Relaxed structures from a DFT study of atomic H adsorbed on Si-terminated tetragonal MoSi2(112) precovered with 9.7 Si per nm²

They can include metastable forms and reference structures, such as a clean host or a free molecule. Learned potentials proposed many of the starting structures, and made any amorphous part.

A slab (Mo24Si72), relaxed in rev-vdW-DF2 with the first 48 atoms held:
96
Lattice="12.8556 0 0 -3.222 9.6417 0 0 0 25" pbc="T T F"
Si 3.178 3.18 6
Si 9.606 3.18 6
Si -0.039 6.394 6
Si 6.389 6.394 6
Si 3.172 9.608 6
Si 9.6 9.608 6
Si 5.609 2.397 6.673
Si 12.036 2.397 6.673
Si 2.392 5.611 6.673
Si 8.82 5.611 6.673
Si -0.825 8.825 6.673
Si 5.603 8.825 6.673
Mo 1.581 1.583 7.321
Mo 8.009 1.583 7.321
Mo 4.793 4.797 7.321
Mo 11.22 4.797 7.321
Mo 1.576 8.011 7.321
Mo 8.004 8.011 7.321
Si 3.982 0.769 7.968
Si 10.41 0.769 7.968
Si 0.765 3.983 7.968
Si 7.193 3.983 7.968
Si 3.977 7.197 7.968
Si 10.404 7.197 7.968
Si 3.196 3.199 8.641
Si 9.624 3.199 8.641
Si -0.02 6.413 8.641
Si 6.407 6.413 8.641
Si 3.191 9.627 8.641
Si 9.619 9.627 8.641
Mo 5.597 2.385 9.289
Mo 12.024 2.385 9.289
Mo 2.38 5.599 9.289
Mo 8.808 5.599 9.289
Mo -0.836 8.813 9.289
Mo 5.591 8.813 9.289
Si 1.57 1.571 9.937
Si 7.997 1.571 9.937
Si 4.781 4.785 9.937
Si 11.209 4.785 9.937
Si 1.564 7.999 9.937
Si 7.992 7.999 9.937
Si 4 0.787 10.609
Si 10.428 0.787 10.609
Si 0.784 4.001 10.609
Si 7.212 4.001 10.609
Si 3.995 7.215 10.609
Si 10.423 7.215 10.609
Mo 3.189 3.178 11.299
Mo 9.611 3.185 11.271
Mo -0.021 6.41 11.33
Mo 6.391 6.395 11.295
Mo 3.174 9.619 11.295
Mo 9.612 9.623 11.29
Si 2.393 5.582 11.927
Si 8.818 5.596 11.931
Si -0.834 8.816 11.913
Si 5.581 8.817 11.912
Si 5.603 2.391 11.957
Si 12.025 2.361 11.951
Si 1.569 1.593 12.529
Si 8.028 1.567 12.513
Si 4.786 4.82 12.531
Si 11.224 4.813 12.541
Si 1.609 8.011 12.541
Si 8.022 7.999 12.537
Mo 10.408 0.771 13.184
Mo 0.796 4.018 13.249
Mo 4.034 7.22 13.23
Mo 10.412 7.269 13.184
Mo 4.016 0.769 13.294
Mo 7.299 4.022 13.27
Si 6.428 0.053 13.819
Si 9.663 3.12 13.767
Si 6.475 6.331 13.842
Si 3.199 3.212 13.854
Si -0.096 6.406 13.926
Si 9.393 9.505 14.01
Si 2.193 5.764 14.508
Si 6.065 8.521 14.483
Si -1.081 9.191 14.537
Si 9.077 5.511 14.596
Si 5.178 4.33 14.902
Si 7.646 1.883 14.965
Si 0.877 2.084 14.999
Si 11.333 4.402 15.068
Si 1.417 8.324 15.143
Si 11.383 2.012 15.315
Si 5.263 2.053 15.386
Si 9.139 7.584 15.677
Si 3.822 8.431 15.846
Si 3.038 1.422 15.896
Si 3.924 6.07 15.935
Si -1.443 6.967 15.888
Si 9.504 0.697 16.003
Si -0.225 8.8 16.877

A slab (Mo24Si72), relaxed in rev-vdW-DF2 with the first 48 atoms held:
96
Lattice="12.8556 0 0 -3.222 9.6417 0 0 0 25" pbc="T T F"
Si 3.178 3.18 6
Si 9.606 3.18 6
Si -0.039 6.394 6
Si 6.389 6.394 6
Si 3.172 9.608 6
Si 9.6 9.608 6
Si 5.609 2.397 6.673
Si 12.036 2.397 6.673
Si 2.392 5.611 6.673
Si 8.82 5.611 6.673
Si -0.825 8.825 6.673
Si 5.603 8.825 6.673
Mo 1.581 1.583 7.321
Mo 8.009 1.583 7.321
Mo 4.793 4.797 7.321
Mo 11.22 4.797 7.321
Mo 1.576 8.011 7.321
Mo 8.004 8.011 7.321
Si 3.982 0.769 7.968
Si 10.41 0.769 7.968
Si 0.765 3.983 7.968
Si 7.193 3.983 7.968
Si 3.977 7.197 7.968
Si 10.404 7.197 7.968
Si 3.196 3.199 8.641
Si 9.624 3.199 8.641
Si -0.02 6.413 8.641
Si 6.407 6.413 8.641
Si 3.191 9.627 8.641
Si 9.619 9.627 8.641
Mo 5.597 2.385 9.289
Mo 12.024 2.385 9.289
Mo 2.38 5.599 9.289
Mo 8.808 5.599 9.289
Mo -0.836 8.813 9.289
Mo 5.591 8.813 9.289
Si 1.57 1.571 9.937
Si 7.997 1.571 9.937
Si 4.781 4.785 9.937
Si 11.209 4.785 9.937
Si 1.564 7.999 9.937
Si 7.992 7.999 9.937
Si 4 0.787 10.609
Si 10.428 0.787 10.609
Si 0.784 4.001 10.609
Si 7.212 4.001 10.609
Si 3.995 7.215 10.609
Si 10.423 7.215 10.609
Mo 3.176 3.181 11.27
Mo 9.63 3.166 11.291
Mo -0.041 6.402 11.284
Mo 6.397 6.429 11.298
Mo 9.597 9.627 11.284
Mo 3.191 9.626 11.374
Si 8.823 5.623 11.926
Si -0.847 8.835 11.9
Si 5.62 2.384 11.993
Si 12.017 2.365 11.957
Si 2.37 5.564 11.97
Si 5.551 8.805 12.021
Si 1.596 1.583 12.472
Si 4.823 4.782 12.547
Si 11.249 4.78 12.452
Si 1.573 8.02 12.525
Si 8.02 8.045 12.564
Si 7.977 1.619 12.67
Mo 3.946 0.79 13.181
Mo 7.284 4.102 13.172
Mo 3.915 7.131 13.236
Mo -2.411 7.236 13.212
Mo 0.821 3.991 13.253
Mo 10.427 0.822 13.355
Si 3.334 3.233 13.79
Si 9.609 3.239 13.83
Si -0.029 6.359 13.79
Si 6.339 6.361 13.842
Si 9.614 9.598 13.843
Si 3.093 9.563 13.963
Si -0.642 8.642 14.528
Si 8.774 5.875 14.637
Si 1.365 1.872 14.846
Si 2.253 5.449 14.781
Si 11.234 4.806 14.891
Si 6.537 8.525 14.86
Si 11.847 2.073 15.092
Si 1.624 7.682 15.146
Si 5.798 3.846 15.204
Si 5.034 1.63 15.318
Si 8.957 1.571 15.613
Si 4.373 5.762 15.587
Si 4.406 8.123 15.68
Si 8.108 3.916 15.864
Si 0.266 3.84 16.042
Si 2.989 0.675 16.097
Si 10.867 0.37 16.342
Si 6.917 0.605 16.351

A slab (Mo24Si72), relaxed in rev-vdW-DF2 with the first 48 atoms held:
96
Lattice="12.8556 0 0 -3.222 9.6417 0 0 0 25" pbc="T T F"
Si 3.178 3.18 6
Si 9.606 3.18 6
Si -0.039 6.394 6
Si 6.389 6.394 6
Si 3.172 9.608 6
Si 9.6 9.608 6
Si 5.609 2.397 6.673
Si 12.036 2.397 6.673
Si 2.392 5.611 6.673
Si 8.82 5.611 6.673
Si -0.825 8.825 6.673
Si 5.603 8.825 6.673
Mo 1.581 1.583 7.321
Mo 8.009 1.583 7.321
Mo 4.793 4.797 7.321
Mo 11.22 4.797 7.321
Mo 1.576 8.011 7.321
Mo 8.004 8.011 7.321
Si 3.982 0.769 7.968
Si 10.41 0.769 7.968
Si 0.765 3.983 7.968
Si 7.193 3.983 7.968
Si 3.977 7.197 7.968
Si 10.404 7.197 7.968
Si 3.196 3.199 8.641
Si 9.624 3.199 8.641
Si -0.02 6.413 8.641
Si 6.407 6.413 8.641
Si 3.191 9.627 8.641
Si 9.619 9.627 8.641
Mo 5.597 2.385 9.289
Mo 12.024 2.385 9.289
Mo 2.38 5.599 9.289
Mo 8.808 5.599 9.289
Mo -0.836 8.813 9.289
Mo 5.591 8.813 9.289
Si 1.57 1.571 9.937
Si 7.997 1.571 9.937
Si 4.781 4.785 9.937
Si 11.209 4.785 9.937
Si 1.564 7.999 9.937
Si 7.992 7.999 9.937
Si 4 0.787 10.609
Si 10.428 0.787 10.609
Si 0.784 4.001 10.609
Si 7.212 4.001 10.609
Si 3.995 7.215 10.609
Si 10.423 7.215 10.609
Mo 3.195 3.177 11.293
Mo 9.61 3.187 11.259
Mo -0.018 6.4 11.328
Mo 6.383 6.41 11.301
Mo 3.17 9.62 11.303
Mo 9.614 9.62 11.289
Si 12.029 2.382 11.93
Si 2.394 5.589 11.925
Si 8.814 5.58 11.942
Si -0.835 8.798 11.925
Si 5.578 8.841 11.916
Si 5.598 2.385 11.967
Si 1.598 1.572 12.531
Si 8.022 1.581 12.523
Si 4.774 4.816 12.537
Si 11.214 4.795 12.535
Si 8.014 8.028 12.492
Si 1.616 8.001 12.571
Mo 10.409 0.813 13.161
Mo 0.844 3.978 13.24
Mo 10.362 7.24 13.179
Mo 3.996 0.73 13.311
Mo 7.283 4.023 13.267
Mo 4.053 7.247 13.269
Si 6.41 0.082 13.848
Si 3.236 3.183 13.843
Si 9.679 3.171 13.797
Si 6.448 6.335 13.822
Si -0.131 6.397 13.91
Si 9.476 9.636 13.881
Si 2.184 5.766 14.497
Si 5.973 8.626 14.532
Si -1.133 9.017 14.557
Si 8.932 5.63 14.727
Si 7.479 2.024 14.939
Si -1.188 4.098 14.921
Si 5.196 4.324 14.916
Si 1.024 2.049 15.026
Si 8.216 7.803 15.18
Si 1.16 8.218 15.24
Si 11.495 1.792 15.393
Si 5.129 2.063 15.48
Si -1.84 6.298 15.721
Si 9.356 0.884 15.879
Si 3.928 6.08 15.9
Si 3.58 8.421 15.879
Si 3.059 1.148 15.998
Si -0.675 8.521 16.854

A slab (HMo24Si72), relaxed in rev-vdW-DF2 with the first 48 atoms held:
97
Lattice="12.8556 0 0 -3.222 9.6417 0 0 0 25" pbc="T T F"
Si 3.178 3.18 6
Si 9.606 3.18 6
Si -0.039 6.394 6
Si 6.389 6.394 6
Si 3.172 9.608 6
Si 9.6 9.608 6
Si 5.609 2.397 6.673
Si 12.036 2.397 6.673
Si 2.392 5.611 6.673
Si 8.82 5.611 6.673
Si -0.825 8.825 6.673
Si 5.603 8.825 6.673
Mo 1.581 1.583 7.321
Mo 8.009 1.583 7.321
Mo 4.793 4.797 7.321
Mo 11.22 4.797 7.321
Mo 1.576 8.011 7.321
Mo 8.004 8.011 7.321
Si 3.982 0.769 7.968
Si 10.41 0.769 7.968
Si 0.765 3.983 7.968
Si 7.193 3.983 7.968
Si 3.977 7.197 7.968
Si 10.404 7.197 7.968
Si 3.196 3.199 8.641
Si 9.624 3.199 8.641
Si -0.02 6.413 8.641
Si 6.407 6.413 8.641
Si 3.191 9.627 8.641
Si 9.619 9.627 8.641
Mo 5.597 2.385 9.289
Mo 12.024 2.385 9.289
Mo 2.38 5.599 9.289
Mo 8.808 5.599 9.289
Mo -0.836 8.813 9.289
Mo 5.591 8.813 9.289
Si 1.57 1.571 9.937
Si 7.997 1.571 9.937
Si 4.781 4.785 9.937
Si 11.209 4.785 9.937
Si 1.564 7.999 9.937
Si 7.992 7.999 9.937
Si 4 0.787 10.609
Si 10.428 0.787 10.609
Si 0.784 4.001 10.609
Si 7.212 4.001 10.609
Si 3.995 7.215 10.609
Si 10.423 7.215 10.609
Mo 3.181 3.185 11.285
Mo 9.604 3.193 11.277
Mo -0.019 6.397 11.33
Mo 6.394 6.395 11.295
Mo 3.188 9.612 11.262
Mo 9.617 9.63 11.307
Si 2.39 5.58 11.924
Si 8.815 5.604 11.934
Si -0.83 8.804 11.914
Si 5.581 8.825 11.91
Si 5.598 2.384 11.964
Si 12.024 2.368 11.973
Si 1.592 1.597 12.548
Si 8.014 1.579 12.511
Si 1.615 8 12.536
Si 8.013 8.004 12.542
Si 4.765 4.819 12.564
Si 11.218 4.814 12.554
Mo 4.034 0.732 13.193
Mo 10.396 0.788 13.181
Mo 4.032 7.234 13.214
Mo 10.405 7.27 13.192
Mo 0.803 4.013 13.275
Mo 7.26 4.031 13.287
Si 6.42 0.063 13.774
Si 9.602 3.106 13.801
Si 3.213 3.181 13.834
Si 6.449 6.357 13.848
Si -0.082 6.467 13.947
Si 9.356 9.483 14.055
Si 2.218 5.765 14.489
Si 6.049 8.558 14.499
Si -1.11 9.295 14.518
Si 9.031 5.519 14.586
Si 7.308 1.984 14.993
Si 5.223 4.23 14.953
Si 0.889 2.1 15.072
Si 11.309 4.424 15.06
Si 1.368 8.499 15.143
Si 11.376 2.019 15.321
Si 4.694 1.964 15.479
Si 9.11 7.578 15.688
Si 3.783 8.433 15.826
Si 9.363 0.854 15.873
Si 3.989 6.08 15.854
Si -1.487 6.932 15.902
Si 2.649 1.588 16.63
Si -0.316 8.831 16.828
H 2.362 2.201 17.974

A slab (HMo24Si72), relaxed in rev-vdW-DF2 with the first 48 atoms held:
97
Lattice="12.8556 0 0 -3.222 9.6417 0 0 0 25" pbc="T T F"
Si 3.178 3.18 6
Si 9.606 3.18 6
Si -0.039 6.394 6
Si 6.389 6.394 6
Si 3.172 9.608 6
Si 9.6 9.608 6
Si 5.609 2.397 6.673
Si 12.036 2.397 6.673
Si 2.392 5.611 6.673
Si 8.82 5.611 6.673
Si -0.825 8.825 6.673
Si 5.603 8.825 6.673
Mo 1.581 1.583 7.321
Mo 8.009 1.583 7.321
Mo 4.793 4.797 7.321
Mo 11.22 4.797 7.321
Mo 1.576 8.011 7.321
Mo 8.004 8.011 7.321
Si 3.982 0.769 7.968
Si 10.41 0.769 7.968
Si 0.765 3.983 7.968
Si 7.193 3.983 7.968
Si 3.977 7.197 7.968
Si 10.404 7.197 7.968
Si 3.196 3.199 8.641
Si 9.624 3.199 8.641
Si -0.02 6.413 8.641
Si 6.407 6.413 8.641
Si 3.191 9.627 8.641
Si 9.619 9.627 8.641
Mo 5.597 2.385 9.289
Mo 12.024 2.385 9.289
Mo 2.38 5.599 9.289
Mo 8.808 5.599 9.289
Mo -0.836 8.813 9.289
Mo 5.591 8.813 9.289
Si 1.57 1.571 9.937
Si 7.997 1.571 9.937
Si 4.781 4.785 9.937
Si 11.209 4.785 9.937
Si 1.564 7.999 9.937
Si 7.992 7.999 9.937
Si 4 0.787 10.609
Si 10.428 0.787 10.609
Si 0.784 4.001 10.609
Si 7.212 4.001 10.609
Si 3.995 7.215 10.609
Si 10.423 7.215 10.609
Mo 3.191 3.173 11.304
Mo 9.616 3.187 11.28
Mo -0.016 6.413 11.343
Mo 6.388 6.396 11.293
Mo 3.169 9.622 11.298
Mo 9.608 9.621 11.289
Si 2.396 5.58 11.935
Si 8.816 5.593 11.918
Si -0.835 8.812 11.898
Si 5.576 8.817 11.909
Si 5.599 2.389 11.958
Si 12.028 2.357 11.951
Si 1.567 1.609 12.52
Si 8.026 1.572 12.51
Si 4.789 4.818 12.533
Si 11.226 4.812 12.549
Si 1.617 8.02 12.526
Si 8.017 7.995 12.51
Mo 10.404 0.773 13.19
Mo 4.028 7.22 13.239
Mo 10.396 7.268 13.195
Mo 4.024 0.764 13.333
Mo 0.805 4.01 13.262
Mo 7.298 4.02 13.262
Si 6.449 0.058 13.82
Si 9.667 3.129 13.781
Si 6.473 6.334 13.841
Si 3.219 3.213 13.864
Si -0.056 6.418 13.892
Si 9.3 9.446 14.055
Si -1.219 9.308 14.424
Si 2.218 5.738 14.542
Si 6.053 8.524 14.483
Si 9.032 5.512 14.564
Si 5.201 4.319 14.897
Si 7.695 1.862 14.968
Si 0.918 2.087 15.031
Si 11.395 4.347 15.045
Si 1.529 8.245 15.117
Si 11.42 1.97 15.336
Si 5.329 2.048 15.364
Si 9.132 7.542 15.704
Si -1.469 6.831 15.785
Si 3.108 1.445 15.926
Si 3.971 6.063 15.94
Si 3.861 8.425 15.867
Si 9.53 0.676 16.034
Si -0.233 8.803 16.622
H -0.475 8.6 18.095

A slab (HMo24Si72), relaxed in rev-vdW-DF2 with the first 48 atoms held:
97
Lattice="12.8556 0 0 -3.222 9.6417 0 0 0 25" pbc="T T F"
Si 3.178 3.18 6
Si 9.606 3.18 6
Si -0.039 6.394 6
Si 6.389 6.394 6
Si 3.172 9.608 6
Si 9.6 9.608 6
Si 5.609 2.397 6.673
Si 12.036 2.397 6.673
Si 2.392 5.611 6.673
Si 8.82 5.611 6.673
Si -0.825 8.825 6.673
Si 5.603 8.825 6.673
Mo 1.581 1.583 7.321
Mo 8.009 1.583 7.321
Mo 4.793 4.797 7.321
Mo 11.22 4.797 7.321
Mo 1.576 8.011 7.321
Mo 8.004 8.011 7.321
Si 3.982 0.769 7.968
Si 10.41 0.769 7.968
Si 0.765 3.983 7.968
Si 7.193 3.983 7.968
Si 3.977 7.197 7.968
Si 10.404 7.197 7.968
Si 3.196 3.199 8.641
Si 9.624 3.199 8.641
Si -0.02 6.413 8.641
Si 6.407 6.413 8.641
Si 3.191 9.627 8.641
Si 9.619 9.627 8.641
Mo 5.597 2.385 9.289
Mo 12.024 2.385 9.289
Mo 2.38 5.599 9.289
Mo 8.808 5.599 9.289
Mo -0.836 8.813 9.289
Mo 5.591 8.813 9.289
Si 1.57 1.571 9.937
Si 7.997 1.571 9.937
Si 4.781 4.785 9.937
Si 11.209 4.785 9.937
Si 1.564 7.999 9.937
Si 7.992 7.999 9.937
Si 4 0.787 10.609
Si 10.428 0.787 10.609
Si 0.784 4.001 10.609
Si 7.212 4.001 10.609
Si 3.995 7.215 10.609
Si 10.423 7.215 10.609
Mo 3.18 3.171 11.277
Mo 9.611 3.189 11.274
Mo -0.015 6.408 11.323
Mo 6.401 6.389 11.292
Mo 3.171 9.629 11.296
Mo 9.613 9.619 11.288
Si 12.027 2.355 11.95
Si 2.388 5.585 11.921
Si 8.817 5.597 11.94
Si -0.827 8.813 11.914
Si 5.583 8.813 11.912
Si 5.603 2.405 11.965
Si 1.577 1.595 12.537
Si 8.023 1.571 12.52
Si 11.231 4.822 12.538
Si 1.608 8.012 12.544
Si 8.028 7.987 12.54
Si 4.794 4.794 12.579
Mo 10.42 0.764 13.18
Mo 0.767 3.998 13.244
Mo 4.029 7.21 13.202
Mo -2.428 7.272 13.179
Mo 4.017 0.788 13.286
Mo 7.305 4.03 13.297
Si 6.423 0.026 13.843
Si 9.676 3.106 13.776
Si 3.236 3.228 13.815
Si 6.374 6.301 13.872
Si 0.019 6.412 13.939
Si 9.412 9.494 13.999
Si 2.409 5.459 14.508
Si 6.065 8.529 14.462
Si -1.057 9.176 14.535
Si 9.129 5.499 14.575
Si 7.577 1.901 14.951
Si 0.903 2.071 14.987
Si 11.381 4.388 15.049
Si 1.414 8.242 15.105
Si 5.15 2.244 15.231
Si 11.399 2.001 15.313
Si 5.975 4.404 15.566
Si 4.217 6.088 15.691
Si 9.139 7.558 15.683
Si -1.444 6.915 15.849
Si 3.058 1.389 15.925
Si 3.764 8.383 15.9
Si 9.474 0.735 15.957
H 6.815 4.486 16.813
Si -0.218 8.751 16.854

A slab (Mo24Si72), relaxed in rev-vdW-DF2 with the first 48 atoms held:
96
Lattice="12.8556 0 0 -3.222 9.6417 0 0 0 25" pbc="T T F"
Si 3.178 3.18 6
Si 9.606 3.18 6
Si -0.039 6.394 6
Si 6.389 6.394 6
Si 3.172 9.608 6
Si 9.6 9.608 6
Si 5.609 2.397 6.673
Si 12.036 2.397 6.673
Si 2.392 5.611 6.673
Si 8.82 5.611 6.673
Si -0.825 8.825 6.673
Si 5.603 8.825 6.673
Mo 1.581 1.583 7.321
Mo 8.009 1.583 7.321
Mo 4.793 4.797 7.321
Mo 11.22 4.797 7.321
Mo 1.576 8.011 7.321
Mo 8.004 8.011 7.321
Si 3.982 0.769 7.968
Si 10.41 0.769 7.968
Si 0.765 3.983 7.968
Si 7.193 3.983 7.968
Si 3.977 7.197 7.968
Si 10.404 7.197 7.968
Si 3.196 3.199 8.641
Si 9.624 3.199 8.641
Si -0.02 6.413 8.641
Si 6.407 6.413 8.641
Si 3.191 9.627 8.641
Si 9.619 9.627 8.641
Mo 5.597 2.385 9.289
Mo 12.024 2.385 9.289
Mo 2.38 5.599 9.289
Mo 8.808 5.599 9.289
Mo -0.836 8.813 9.289
Mo 5.591 8.813 9.289
Si 1.57 1.571 9.937
Si 7.997 1.571 9.937
Si 4.781 4.785 9.937
Si 11.209 4.785 9.937
Si 1.564 7.999 9.937
Si 7.992 7.999 9.937
Si 4 0.787 10.609
Si 10.428 0.787 10.609
Si 0.784 4.001 10.609
Si 7.212 4.001 10.609
Si 3.995 7.215 10.609
Si 10.423 7.215 10.609
Mo 3.18 3.187 11.28
Mo 9.606 3.193 11.279
Mo -0.018 6.394 11.321
Mo 6.396 6.395 11.293
Mo 3.19 9.612 11.257
Mo 9.613 9.633 11.307
Si 2.393 5.584 11.925
Si 8.819 5.611 11.942
Si -0.838 8.807 11.946
Si 5.585 8.827 11.909
Si 5.597 2.383 11.968
Si 12.025 2.375 11.978
Si 8.012 1.581 12.512
Si 1.611 8 12.534
Si 1.583 1.594 12.568
Si 4.766 4.817 12.565
Si 11.222 4.813 12.558
Si 8.008 8.006 12.554
Mo 4.04 0.732 13.183
Mo 10.393 0.794 13.176
Mo 4.038 7.235 13.203
Mo 10.392 7.25 13.169
Mo 0.817 4.022 13.271
Mo 7.25 4.035 13.284
Si 6.42 0.053 13.777
Si 9.589 3.111 13.812
Si 3.214 3.182 13.829
Si 6.428 6.354 13.855
Si -0.091 6.462 13.929
Si 9.425 9.511 13.999
Si 2.215 5.781 14.49
Si 6.06 8.566 14.508
Si 9.02 5.525 14.61
Si -1.055 9.579 14.753
Si 7.239 2.005 14.992
Si 5.25 4.153 14.967
Si 0.933 2.166 15.136
Si 11.288 4.467 15.084
Si 1.355 8.503 15.117
Si 11.42 2.029 15.282
Si 4.529 1.921 15.521
Si 9.131 7.623 15.647
Si 9.364 0.917 15.825
Si 4.051 6.076 15.776
Si -1.436 7.066 15.849
Si 3.812 8.425 15.827
Si 2.525 1.65 16.904
Si -0.201 8.836 16.956
